Relaxed structures: amorphous Ti51La29Ge20 oxide

A learned potential made each cell by melting and quenching, and DFT then relaxed it at 0 K.

A cell of the glass, with its volume free (Ge7La10O65Ti18), relaxed in r2SCAN+rVV10:
100
Lattice="10.9156 0 0 0 10.9156 0 0 0 10.9156" pbc="T T T"
La 0.211 7.694 0.139
O 4.326 8.668 0.18
O 2.237 2.145 0.322
O 10.731 2.395 0.427
O 6.536 7.123 0.642
Ti 6.622 9.175 0.563
O 5.437 2.969 0.745
O 8.342 9.397 0.709
O 1.669 9.838 0.729
Ge 2.408 5.112 0.907
Ti 7.136 2.434 1.248
O 8.035 3.961 1.427
O 2.021 6.733 1.484
Ge 1.031 2.457 1.73
O 4.138 5.201 1.878
O 10.032 6.418 1.911
O 8.641 1.225 1.964
O 3.598 0.146 2.233
O 2.213 3.831 2.171
La 4.239 7.514 2.287
O 6.048 9.236 2.366
O 0.123 8.939 2.547
Ti 1.724 10.154 2.468
O 1.05 0.966 2.672
O 6.328 1.214 2.686
La 7.795 6.034 2.651
O 10.814 3.268 3.03
Ti 10.697 7.35 3.307
Ge 4.736 0.81 3.38
Ti 3.982 4.167 3.372
O 5.925 4.244 3.374
O 2.75 8.836 3.453
Ti 8.107 0.83 3.619
O 4.192 2.334 4.064
O 6.099 7.321 4.135
O 7.965 10.004 4.135
O 9.256 7.306 4.31
Ti 6.399 9.138 4.269
O 3.742 5.761 4.454
O 9.676 1.076 4.644
Ge 0.635 3.407 4.565
O 1.27 7.073 4.561
O 5.122 10.506 4.642
Ge 6.896 3.726 4.745
O 8.256 4.81 4.718
O 1.351 10.354 4.678
O 2.391 3.825 4.756
O 7.402 2.07 4.949
Ti 2.05 8.699 5.216
Ge 0.25 0.554 5.326
Ti 2.076 5.604 5.389
O 0.228 4.868 5.453
O 0.808 2.155 5.817
O 3.619 8.495 6.034
O 5.915 4.178 6.124
La 5.129 6.604 6.441
O 6.267 8.857 6.37
O 3.457 0.518 6.54
La 9.301 6.163 6.544
O 0.872 8.452 6.723
O 10.597 0.043 6.913
La 3.626 2.735 6.939
Ti 4.468 10.076 6.866
O 2.697 5.723 7.036
La 8.986 1.928 7.089
O 8.944 8.566 7.273
O 8.586 4.157 7.733
O 7.082 6.139 7.659
Ti 10.574 9.319 7.713
O 5.921 10.838 7.808
O 6.805 2.436 7.94
Ge 6.743 4.289 7.904
Ti 7.355 9.439 7.863
O 4.906 4.289 8.247
O 0.035 5.696 8.3
O 1.988 3.526 8.449
O 3.739 9.53 8.517
O 8.22 0.081 8.571
Ti 1.653 5.404 8.837
O 4.983 6.925 8.903
O 10.282 2.252 8.962
O 1.774 0.787 9.065
Ti 6.427 1.104 9.211
O 4.703 1.974 9.363
O 6.952 8.576 9.366
O 2.082 7.16 9.499
Ti 3.75 7.994 9.514
O 10.628 9.39 9.494
Ti 1.162 2.285 9.622
O 6.717 4.672 9.828
Ti 7.015 6.66 9.792
O 8.764 6.503 10.037
Ti 4.896 3.783 10.106
La 9.364 4.173 10.222
O 3.435 4.851 10.368
O 7.744 2.004 10.452
La 3.515 0.196 10.668
La 9.534 0.326 10.741
O 0.925 4.947 10.674
O 6.055 10.833 10.667

A cell of the glass, with its volume free (Ge7La10O65Ti18), relaxed in r2SCAN+rVV10:
100
Lattice="11.0975 0 0 0 11.0975 0 0 0 11.0975" pbc="T T T"
O 8.257 6.788 0.201
Ge 1.117 8.147 0.343
O 1.684 1.726 0.619
O 2.24 9.509 0.555
La 0.092 0.014 0.718
O 8.605 4.016 0.724
O 10.687 8.766 0.789
O 9.124 1.143 0.862
O 1.718 6.764 1.17
O 2.046 4.172 1.387
O 4.899 9.277 1.432
La 7.08 0.033 1.462
Ti 6.498 4.019 1.483
O 6.115 6.135 1.639
Ge 7.669 6.898 1.859
O 4.748 3.792 1.969
O 6.618 2.255 2.072
Ge 1.797 2.554 2.152
La 11.088 5.281 2.157
La 3.651 5.894 2.259
O 7.6 8.585 2.33
O 1.155 0.143 2.842
O 8.965 6.27 2.906
O 5.19 0.36 2.993
O 0.306 3.014 3.025
Ti 4.945 2.183 3.065
O 3.102 2.142 3.237
Ti 4.572 9.523 3.198
O 7.122 4.462 3.253
O 3.63 7.961 3.615
O 1.648 5.604 3.732
O 8.066 10.588 3.823
Ge 7.627 8.861 4.144
Ti 8.075 5.365 4.384
Ge 1.714 10.805 4.373
O 10.097 1.126 4.455
O 5.892 9.321 4.479
O 3.455 10.373 4.51
O 4.051 4.871 4.607
O 7.186 7.135 4.64
O 9.394 4.03 4.733
O 5.316 2.41 4.911
Ti 10.706 2.761 4.912
O 1.25 9.223 5.1
Ti 2.339 5.028 5.261
Ti 2.875 8.256 5.375
Ti 9.081 0.041 5.464
O 1.318 3.449 5.501
O 8.931 8.977 5.466
O 1.519 0.817 5.734
O 6.609 4.905 5.795
La 5.508 0.197 5.877
Ti 5.005 3.86 5.992
O 7.71 1.003 6.126
O 2.216 6.689 6.101
O 4.759 7.233 6.149
O 8.886 6.084 6.282
Ti 6.331 6.697 6.532
Ti 2.28 2.222 6.735
O 10.275 2.509 6.784
O 3.33 3.96 6.866
Ti 9.148 7.694 6.86
O 3.221 9.02 6.971
O 10.2 10.959 6.969
La 8.163 3.349 7.085
O 3.775 1.204 7.166
O 10.957 7.919 7.354
O 7.364 8.053 7.461
O 5.781 3.311 7.648
La 1.19 9.983 7.662
O 1.35 1.987 8.215
O 5.907 0.192 8.257
O 5.767 5.988 8.265
La 3.388 6.836 8.269
Ti 10.516 1.311 8.415
O 1.155 5.464 8.414
O 8.615 1.341 8.73
Ge 0.089 6.773 8.738
O 9.419 6.736 8.971
Ti 4.236 0.857 9.108
O 8.586 4.067 9.232
Ti 5.099 4.14 9.327
O 2.992 10.686 9.348
Ge 7.251 0.381 9.362
O 0.011 11.002 9.385
O 3.985 2.59 9.638
O 1.211 7.901 9.624
La 6.812 7.821 9.722
O 3.663 5.133 9.813
O 4.524 8.322 9.899
O 10.527 2.424 10.006
La 1.693 3.668 10.099
O 7.59 9.992 10.2
Ti 9.124 5.3 10.412
O 7.024 1.671 10.554
O 4.981 0.127 10.738
Ti 8.794 2.443 10.734
O 6.173 4.316 10.717
O 10.854 5.283 10.815
Ti 3.916 9.727 10.875

A cell of the glass, with its volume free (Ge7La10O65Ti18), relaxed in r2SCAN+rVV10:
100
Lattice="10.8467 0 0 0 10.8467 0 0 0 10.8467" pbc="T T T"
Ti 10.07 0.178 0.113
La 0.404 4.888 0.125
La 5.14 10.126 0.102
Ti 6.271 6.567 0.196
O 2.897 0.478 0.556
Ti 1.738 1.812 0.582
O 10.766 7.214 0.691
O 2.418 6.244 1.169
O 6.395 8.057 1.161
O 10.637 1.594 1.323
O 6.673 5.174 1.255
O 7.846 2.645 1.434
La 4.145 4.147 1.617
La 1.518 8.559 1.755
O 9.694 10.195 1.778
O 4.995 1.97 1.899
O 6.741 10.763 1.855
O 3.971 9.174 2.099
O 2.205 2.498 2.327
O 10.75 4.274 2.407
Ti 6.591 1.501 2.696
Ti 9.317 2.855 2.677
La 7.956 8.953 2.829
O 5.136 6.31 2.94
O 8.513 6.5 2.882
O 1.348 10.59 2.952
Ti 10.559 0.39 3.189
Ti 6.813 5.324 3.242
Ge 4.665 7.989 3.208
La 3.524 0.632 3.271
O 0.615 6.855 3.382
O 8.518 1.452 3.512
O 6.18 3.7 3.549
O 2.76 4.734 3.47
Ge 1.38 3.357 3.715
Ti 9.941 5.691 3.656
O 8.668 4.144 3.844
O 10.826 2.183 3.866
O 3.007 7.689 3.979
O 5.854 8.777 4.184
O 5.855 0.958 4.294
Ge 1.943 6.06 4.298
O 10.05 10.13 4.482
O 2.481 2.326 4.776
O 0.741 4.657 4.853
O 6.914 5.747 5.107
O 8.445 8.347 5.07
O 3.375 10.049 5.204
O 9.713 6.203 5.41
Ge 2.543 8.55 5.688
La 7.431 3.343 5.839
O 2.151 6.711 5.952
Ti 8.049 6.899 6.015
La 5.657 10.36 6.1
O 0.905 9.028 6.214
Ti 9.796 9.468 6.183
O 8.173 10.597 6.188
Ge 2.78 2.381 6.484
O 4.384 1.79 6.706
O 2.687 4.067 7.017
O 6.495 7.837 6.991
O 3.626 8.483 7.204
O 1.498 1.475 7.298
O 9.25 2.251 7.339
O 8.391 5.088 7.276
La 0.323 5.941 7.3
O 6.733 1.578 7.408
O 8.998 7.989 7.46
O 4.836 5.647 7.733
O 10.132 10.578 7.728
Ti 8.394 0.565 7.779
Ti 4.986 7.436 7.869
Ti 0.031 2.168 8.266
O 0.42 3.832 8.471
Ti 3.566 4.607 8.504
O 7.12 10.09 8.531
Ti 5.221 1.637 8.6
La 1.836 10.047 8.636
O 0.693 7.991 8.666
Ti 7.624 8.405 8.74
O 4.297 0.099 8.756
O 4.26 3.114 9.13
Ti 8.357 4.958 9.083
O 2.272 5.837 9.207
O 6.949 3.767 9.331
O 9.942 6.124 9.375
O 5.64 8.121 9.424
O 7.459 6.506 9.621
O 8.794 0.998 9.846
O 0.62 1.251 9.844
Ge 10.372 7.885 9.968
O 8.86 8.823 10.071
O 6.182 1.404 10.189
O 9.247 3.701 10.236
Ti 7.723 2.511 10.446
O 3.028 8.512 10.355
O 4.574 5.841 10.518
Ge 3.06 6.792 10.499
O 0.41 9.676 10.587
O 2.302 3.407 10.815

A cell of the glass, with its volume free (Ge7La10O63Ti17), relaxed in r2SCAN+rVV10:
97
Lattice="10.9042 0 0 0 10.9042 0 0 0 10.9042" pbc="T T T"
O 10.023 1.883 0.233
Ti 2.529 7.08 0.164
O 5.076 3.361 0.311
O 3.408 5.583 0.45
O 6.87 5.607 0.691
Ti 3.141 3.448 0.809
O 0.687 6.622 0.806
La 5.404 0.867 0.889
Ti 10.875 4.934 0.885
O 7.639 2.63 1.044
Ge 6.488 3.978 1.122
Ti 8.634 9.21 1.154
O 0.658 10.898 1.208
O 3.159 1.786 1.406
O 1.339 3.853 1.406
O 7.05 8.591 1.592
O 2.268 8.243 1.74
Ge 10.235 0.987 1.755
O 4.23 10.166 1.879
O 9.503 4.804 1.99
O 9.581 7.908 1.993
O 8.801 10.875 1.965
Ti 0.615 7.871 2.407
O 3.627 3.961 2.757
La 7.888 6.335 2.823
O 6.389 4.13 2.892
O 5.24 6.453 2.975
La 2.302 10.726 2.98
O 6.293 1.127 3.119
O 10.405 2.036 3.112
La 5.22 8.707 3.258
O 0.316 9.313 3.497
La 8.12 2.649 3.614
O 0.86 6.603 3.738
La 1.444 3.757 3.805
Ti 4.711 4.99 3.761
O 2.935 8.501 4.398
O 8.577 4.819 4.547
O 4.265 10.762 4.639
Ge 5.863 0.599 4.731
O 1.827 1.741 4.79
O 3.124 5.547 4.83
Ge 2.18 7.007 4.899
O 6.916 10.051 4.903
O 7.18 7.277 5.146
O 5.627 4.704 5.437
O 5.99 2.06 5.669
O 0.424 4.591 5.717
O 4.905 8.352 5.684
La 10.422 9.119 5.703
O 1.698 10.098 5.796
O 8.919 2.647 5.919
Ti 9.565 4.438 6.047
Ti 3.641 9.675 6.143
O 10.514 0.521 6.335
Ge 1.565 0.919 6.307
Ti 6.746 5.962 6.427
O 1.322 7.344 6.419
Ti 6.59 8.809 6.384
Ti 5.209 3.372 6.861
O 3.281 0.593 6.987
Ge 9.2 1.409 7.136
O 3.46 3.421 7.142
O 8.437 5.622 7.083
O 5.49 10.118 7.198
O 7.696 0.548 7.285
O 8.4 8.722 7.254
O 6.153 7.234 7.571
O 10.055 3.994 7.816
O 3.144 8.811 7.846
O 1.349 1.845 7.869
O 5.97 4.641 7.896
La 1.384 4.448 8.092
O 0.004 9.244 8.108
Ti 1.357 7.882 8.323
O 5.18 1.92 8.373
Ti 6.265 0.435 8.477
O 10.528 6.824 8.489
Ti 3.234 1.808 8.556
O 9.606 1.611 8.818
Ti 9.235 8.151 8.793
Ti 9.132 5.17 8.96
O 2.153 6.438 9.165
O 8.163 6.775 9.471
Ti 3.649 9.461 9.501
O 8.037 3.833 9.628
La 0.463 0.1 9.736
O 2.918 0.365 9.691
La 5.641 6.189 9.724
O 2.712 3.12 9.801
O 5.334 10.291 9.76
O 7.285 0.966 10.006
O 1.806 8.854 9.967
O 10.577 4.684 10.05
Ge 8.497 2.235 10.251
O 9.253 9.32 10.287
O 4.18 7.949 10.417

A cell of the glass, with its volume free (Ge7La10O65Ti18), relaxed in r2SCAN+rVV10:
100
Lattice="11.0527 0 0 0 11.0527 0 0 0 11.0527" pbc="T T T"
Ge 8.931 2.107 0.168
Ti 1.859 7.932 0.166
O 8.442 0.378 0.302
La 1.174 2.314 0.538
O 5.119 4.41 0.541
La 4.744 10.87 0.527
Ti 7.282 7.972 0.7
O 0.006 10.761 0.946
O 8.014 6.412 1.01
O 2.722 6.643 1.023
O 0.26 7.915 0.997
O 7.493 2.872 1.063
O 2.566 9.432 1.238
O 5.703 8.604 1.403
O 10.046 2.576 1.492
O 2.442 4.016 1.465
Ge 9.356 10.525 1.463
O 8.74 8.928 1.75
O 4.253 2.078 1.976
Ti 4.349 3.962 2.117
Ge 1.31 10.367 2.08
O 10.941 5.459 2.32
O 1.928 0.91 2.492
La 8.671 4.379 2.45
Ti 1.725 5.418 2.592
La 3.915 8.037 2.903
O 4.364 10.659 3.011
O 9.345 0.176 3.073
O 6.068 4.18 3.056
O 3.744 5.364 3.174
La 10.382 7.632 3.336
Ti 3.599 1.105 3.446
O 0.855 9.553 3.52
O 8.051 6.725 3.612
O 1.774 6.937 3.697
O 7.721 2.393 4.061
O 1.607 4.26 4.157
Ti 9.211 1.283 4.448
O 10.113 3.022 4.394
O 4.658 2.441 4.499
Ti 6.33 3.328 4.617
O 5.141 7.101 4.685
Ti 6.929 6.855 4.928
O 6.819 8.977 5.024
Ti 0.173 4.181 5.208
O 3.54 9.167 5.154
O 2.832 0.907 5.304
O 9.988 5.657 5.276
O 9.99 8.925 5.444
O 10.745 0.698 5.489
O 6.919 4.971 5.464
La 3.359 5.694 5.548
O 8.208 0.268 5.674
Ti 5.152 9.461 5.828
La 1.294 9.941 5.846
Ti 8.371 9.509 5.956
O 5.343 0.15 6.195
Ti 4.106 1.791 6.277
O 7.954 7.316 6.524
O 1.208 5.371 6.563
O 6.022 2.882 6.666
O 0.549 2.998 6.686
O 3.227 3.466 6.711
Ge 9.283 6.197 6.799
Ge 10.709 1.505 7.053
O 2.288 7.606 7.233
O 5.127 5.733 7.341
Ti 6.45 4.588 7.393
O 9.187 2.141 7.558
O 5.094 8.61 7.564
O 7.859 9.759 7.717
O 8.465 4.94 7.78
O 10.432 7.09 7.791
O 0.722 0.445 7.922
Ti 1.865 3.82 7.895
O 2.725 10.133 7.882
La 6.94 0.97 8.058
O 4.033 1.336 8.073
Ge 1.084 6.411 8.088
Ge 3.421 8.603 8.218
O 2.548 5.37 8.683
Ti 2.469 0.757 8.819
O 0.059 4.738 8.769
Ti 6.869 8.795 9.03
Ti 9.604 3.678 9.073
O 1.914 2.582 9.192
O 6.124 4.26 9.185
O 7.899 2.47 9.688
O 1.012 7.286 9.666
O 6.087 10.211 9.68
La 4.492 5.911 9.914
O 3.476 8.239 9.913
O 10.374 2.228 10.017
O 6.231 7.368 10.042
O 8.334 8.563 10.203
O 5.453 1.682 10.36
La 9.893 6.738 10.449
O 2.639 0.436 10.543
O 9.178 4.537 10.575
Ti 6.312 3.141 10.685

A cell of the glass, with its volume free (Ge7La10O65Ti18), relaxed in r2SCAN+rVV10:
100
Lattice="11.007 0 0 0 11.007 0 0 0 11.007" pbc="T T T"
O 9.296 2.488 0.027
O 5.569 9.052 0.157
O 7.119 4.006 0.535
La 3.422 1.112 0.559
Ge 7.383 2.173 0.658
La 4.65 4.599 0.714
La 7.879 9.385 0.682
O 2.917 8.968 0.8
O 9.332 5.348 0.92
O 7.252 6.867 0.894
O 7.924 0.567 1.208
O 2.924 3.296 1.356
O 10.131 9.843 1.404
Ti 0.903 9.397 1.553
O 5.779 2.21 1.697
La 10.18 1.136 1.843
Ti 11.006 4.739 1.817
O 4.527 6.883 1.792
Ti 4.508 9.016 1.813
O 1.387 0.117 2.024
Ge 8.141 4.521 2.031
O 4.944 10.753 2.032
O 1.106 5.913 2.331
O 8.383 2.802 2.481
O 0.526 3.138 2.578
Ti 6.093 6.876 2.663
O 6.424 8.663 2.712
O 6.687 5.081 2.9
O 3.527 1.498 2.997
O 1.061 8.677 3.14
Ti 5.38 1.197 3.192
Ti 2.443 3.062 3.199
O 9.518 4.816 3.289
O 3.721 8.897 3.49
O 3.33 4.512 3.862
La 2.512 6.892 3.932
O 6.776 0.24 4.205
O 9.422 1.184 4.371
Ti 9.204 3.199 4.403
O 5.338 6.822 4.353
La 1.993 10.718 4.418
O 1.872 2.118 4.748
O 5.245 2.247 4.762
La 5.626 9.122 5.028
La 5.52 4.502 5.078
Ge 8.237 0.133 5.2
O 7.761 3.508 5.219
O 4.189 10.918 5.168
O 8.167 9.379 5.416
O 10.458 3.818 5.728
O 1.968 8.698 5.762
O 0.758 6.223 6.032
Ti 4.438 1.381 6.242
O 0.097 0.624 6.634
Ge 10.422 5.296 6.711
O 3.955 3.175 6.806
La 1.419 2.769 6.902
O 6.136 5.881 6.894
O 8.773 5.906 6.898
O 3.37 6.76 6.929
O 8.301 0.456 6.993
Ti 1.536 7.659 7.073
O 2.779 0.735 7.286
O 5.757 0.977 7.334
O 5.683 8.544 7.511
O 10.668 8.042 7.6
La 8.252 8.552 7.639
Ti 4.837 6.848 7.929
Ti 10.058 0.79 7.98
O 6.508 3.606 7.979
Ge 7.443 5.197 8.006
Ti 7.162 1.833 8.247
O 8.917 2.442 8.23
O 0.052 4.628 8.238
Ti 4.378 3.711 8.598
O 1.857 9.128 8.583
Ge 2.553 10.781 8.745
O 2.489 4.017 8.77
O 0.14 2.042 8.906
O 1.387 6.799 8.994
O 10.041 10.21 9.043
O 7.112 6.651 9.068
O 4.787 5.347 9.198
O 8.635 4.743 9.342
Ti 10.907 8.64 9.337
O 7.23 9.748 9.338
O 4.137 7.861 9.422
Ti 5.451 9.366 9.383
O 4.232 10.72 9.369
Ti 9.99 3.335 9.604
Ge 1.461 5.132 9.635
O 6.916 1.622 9.98
O 1.752 0.387 10.137
O 4.483 2.779 10.074
O 9.323 7.747 10.061
Ti 2.566 7.686 10.411
Ti 8.307 6.289 10.56
O 0.35 4.362 10.784
O 2.64 5.929 10.887
O 0.783 8.282 10.94
